Relaxed structures: Fm-3m KCl(100) on P-3m1 CaMg2Sb2(10-11)

6 cells of KCl(100) on 3 of CaMg2Sb2(10-11), with [01-1] along [2-1-1-3]; the film is strained by +4.0% and −1.9% in the plane and +0.0% along its normal. The learned potential PET-MAD placed the film on the substrate, for up to three pairs of terminations. DFT then relaxed up to 6 Å on each side of the interface, with the rest of the substrate held and the rest of the film rigid, and the same atoms of each slab alone.

The interface (21 Ca, 36 Cl, 36 K, 42 Mg and 42 Sb atoms), relaxed in r2SCAN+rVV10:
177
Lattice="2.3259 8.547 0 -13.9554 0 0 0 0 56" pbc="T T F"
Mg -9.305 2.035 7.546
Mg -4.653 2.035 7.546
Mg -0.001 2.035 7.546
Sb -11.631 3.494 7.911
Sb -6.979 3.494 7.911
Sb -2.327 3.494 7.911
Ca -9.305 5.756 8.387
Ca -4.653 5.756 8.387
Ca -0.001 5.756 8.387
Sb -11.631 7.971 8.481
Sb -6.979 7.971 8.481
Sb -2.327 7.971 8.481
Mg -11.63 0.816 9.353
Mg -6.979 0.816 9.353
Mg -2.327 0.816 9.353
Mg -11.627 3.855 10.75
Mg -6.976 3.855 10.75
Mg -2.324 3.855 10.75
Sb -9.304 5.334 11.525
Sb -4.652 5.334 11.525
Sb 0 5.334 11.525
Ca -11.629 7.624 11.79
Ca -6.977 7.624 11.79
Ca -2.325 7.624 11.79
Sb -11.63 1.319 12.138
Sb -6.978 1.319 12.138
Sb -2.326 1.319 12.138
Mg -9.304 2.77 12.885
Mg -4.652 2.77 12.885
Mg 0 2.77 12.885
Mg -9.304 5.781 14.321
Mg -4.652 5.781 14.321
Mg 0 5.781 14.321
Sb -11.63 7.232 15.068
Sb -6.978 7.232 15.068
Sb -2.326 7.232 15.068
Ca -11.63 0.952 15.38
Ca -6.978 0.952 15.38
Ca -2.326 0.952 15.38
Sb -9.304 3.218 15.691
Sb -4.652 3.218 15.691
Sb 0 3.218 15.691
Mg -11.63 4.669 16.438
Mg -6.978 4.669 16.438
Mg -2.326 4.669 16.438
Mg -11.629 7.68 17.874
Mg -6.978 7.68 17.874
Mg -2.326 7.68 17.874
Sb -11.63 0.584 18.622
Sb -6.978 0.584 18.622
Sb -2.326 0.584 18.622
Ca -9.304 2.85 18.933
Ca -4.652 2.85 18.933
Ca 0 2.85 18.933
Sb -11.63 5.117 19.244
Sb -6.978 5.117 19.244
Sb -2.326 5.117 19.244
Mg -9.304 6.568 19.991
Mg -4.652 6.568 19.991
Mg 0 6.568 19.991
Mg -11.629 1.032 21.427
Mg -6.978 1.032 21.427
Mg -2.326 1.032 21.427
Sb -9.304 2.482 22.174
Sb -4.652 2.482 22.174
Sb 0 2.482 22.174
Ca -11.63 4.749 22.486
Ca -6.978 4.749 22.486
Ca -2.326 4.749 22.486
Sb -9.304 7.016 22.797
Sb -4.652 7.016 22.797
Sb 0 7.016 22.797
Mg -11.63 8.467 23.544
Mg -6.978 8.467 23.544
Mg -2.326 8.467 23.544
Mg -9.304 2.93 24.98
Mg -4.652 2.93 24.98
Mg 0 2.93 24.98
Sb -11.63 4.388 25.736
Sb -6.981 4.405 25.686
Sb -2.332 4.386 25.69
Ca -9.298 6.645 26.065
Ca -4.655 6.642 26.058
Ca -0.007 6.607 26.083
Sb -4.655 0.332 26.342
Sb 0.021 0.366 26.313
Sb -9.294 0.364 26.357
Mg -6.962 1.841 27.03
Mg -2.341 1.803 26.992
Mg -11.598 1.843 27.126
Mg -2.325 4.841 28.482
Mg -6.968 4.936 28.474
Mg -11.589 4.865 28.559
Sb -4.649 6.283 29.373
Sb -9.306 6.391 29.401
Ca 2.228 8.432 29.353
Sb -0.032 6.169 29.471
Ca -9.245 0.073 29.615
Ca -2.379 8.472 29.615
Sb -2.336 2.144 29.766
Sb -6.9 2.304 29.787
Sb -11.497 2.283 29.94
Mg 0.008 3.466 30.426
Mg -4.564 3.691 30.477
Mg -9.092 3.827 30.558
Cl -9.334 0.514 32.722
Cl -2.843 8.264 32.676
K -12.255 0.139 32.79
K -11.471 4.657 32.849
K -1.473 5.681 32.806
K -5.748 6.44 32.793
Cl -8.494 4.627 32.914
K -2.571 1.285 33.05
Cl -0.017 3.019 32.985
Cl -4.229 3.868 32.97
K -6.842 2.128 33.141
Cl 1.346 7.348 33.116
K -9.556 1.157 35.909
Cl -11.155 4.049 35.965
K -8.421 5.412 35.983
Cl -1.44 5.482 35.98
Cl -5.682 6.816 35.953
Cl -9.928 8.327 35.965
K -2.967 8.255 35.98
Cl -2.627 1.228 36.093
Cl -6.829 2.546 36.113
K 0.104 2.635 36.055
K -4.14 4.028 36.077
K 1.282 6.937 36.087
Cl -9.571 1.176 39.132
K -2.593 1.176 39.132
K -6.857 2.6 39.132
Cl 0.12 2.6 39.132
K -11.122 4.025 39.132
Cl -4.144 4.025 39.132
Cl -8.408 5.449 39.132
K -1.43 5.449 39.132
K -5.694 6.874 39.132
Cl 1.283 6.874 39.132
K -9.959 8.298 39.132
Cl -2.981 8.298 39.132
K -9.571 1.176 42.253
Cl -2.593 1.176 42.253
Cl -6.857 2.6 42.253
K 0.12 2.6 42.253
Cl -11.122 4.025 42.253
K -4.144 4.025 42.253
K -8.408 5.449 42.253
Cl -1.43 5.449 42.253
Cl -5.694 6.874 42.253
K 1.283 6.874 42.253
Cl -9.959 8.298 42.253
K -2.981 8.298 42.253
Cl -9.566 1.183 45.372
K -2.587 1.182 45.373
K -6.851 2.607 45.373
Cl 0.125 2.607 45.372
K -11.115 4.031 45.373
Cl -4.139 4.032 45.372
Cl -8.403 5.456 45.372
K -1.424 5.456 45.373
K -5.688 6.88 45.373
Cl 1.288 6.881 45.372
K -9.952 8.305 45.373
Cl -2.976 8.305 45.372
K -9.572 1.182 48.459
Cl -2.594 1.183 48.486
Cl -6.858 2.607 48.486
K 0.119 2.606 48.459
Cl -11.122 4.032 48.486
K -4.145 4.031 48.459
K -8.409 5.455 48.459
Cl -1.431 5.456 48.486
Cl -5.695 6.881 48.486
K 1.282 6.88 48.459
Cl -9.959 8.306 48.486
K -2.982 8.304 48.459

The strained slab of Fm-3m KCl(100) alone (36 Cl and 36 K atoms), relaxed in r2SCAN+rVV10:
72
Lattice="2.3259 8.547 0 -13.9554 0 0 0 0 28.8" pbc="T T F"
Cl -9.568 1.188 6.612
K -2.592 1.182 6.641
K -6.854 2.615 6.639
Cl 0.121 2.608 6.608
K -11.124 4.035 6.637
Cl -4.14 4.035 6.613
Cl -8.403 5.457 6.61
K -1.424 5.455 6.64
K -5.689 6.883 6.643
Cl 1.291 6.872 6.613
K -9.949 8.303 6.639
Cl -2.977 8.307 6.612
K -9.565 1.169 9.718
Cl -2.586 1.173 9.722
Cl -6.85 2.599 9.722
K 0.129 2.594 9.717
Cl -11.116 4.021 9.722
K -4.133 4.018 9.72
K -8.401 5.443 9.716
Cl -1.422 5.447 9.725
Cl -5.69 6.87 9.726
K 1.293 6.869 9.717
Cl -9.953 8.294 9.723
K -2.971 8.29 9.718
Cl -9.563 1.167 12.838
K -2.586 1.167 12.838
K -6.85 2.592 12.838
Cl 0.128 2.592 12.838
K -11.114 4.016 12.838
Cl -4.136 4.016 12.838
Cl -8.4 5.441 12.838
K -1.423 5.441 12.838
K -5.687 6.865 12.838
Cl 1.291 6.865 12.838
K -9.951 8.29 12.838
Cl -2.973 8.29 12.838
K -9.563 1.167 15.959
Cl -2.586 1.167 15.959
Cl -6.85 2.592 15.959
K 0.128 2.592 15.959
Cl -11.114 4.016 15.959
K -4.136 4.016 15.959
K -8.4 5.441 15.959
Cl -1.423 5.441 15.959
Cl -5.687 6.865 15.959
K 1.291 6.865 15.959
Cl -9.951 8.29 15.959
K -2.973 8.29 15.959
Cl -9.559 1.174 19.078
K -2.579 1.174 19.079
K -6.844 2.598 19.079
Cl 0.133 2.598 19.078
K -11.108 4.023 19.079
Cl -4.132 4.023 19.078
Cl -8.396 5.447 19.078
K -1.416 5.447 19.079
K -5.681 6.871 19.079
Cl 1.295 6.872 19.078
K -9.945 8.296 19.079
Cl -2.969 8.296 19.078
K -9.564 1.173 22.164
Cl -2.586 1.174 22.192
Cl -6.851 2.599 22.192
K 0.127 2.598 22.164
Cl -11.115 4.023 22.192
K -4.137 4.022 22.164
K -8.401 5.447 22.164
Cl -1.423 5.448 22.192
Cl -5.688 6.872 22.192
K 1.29 6.871 22.164
Cl -9.952 8.297 22.192
K -2.974 8.296 22.164
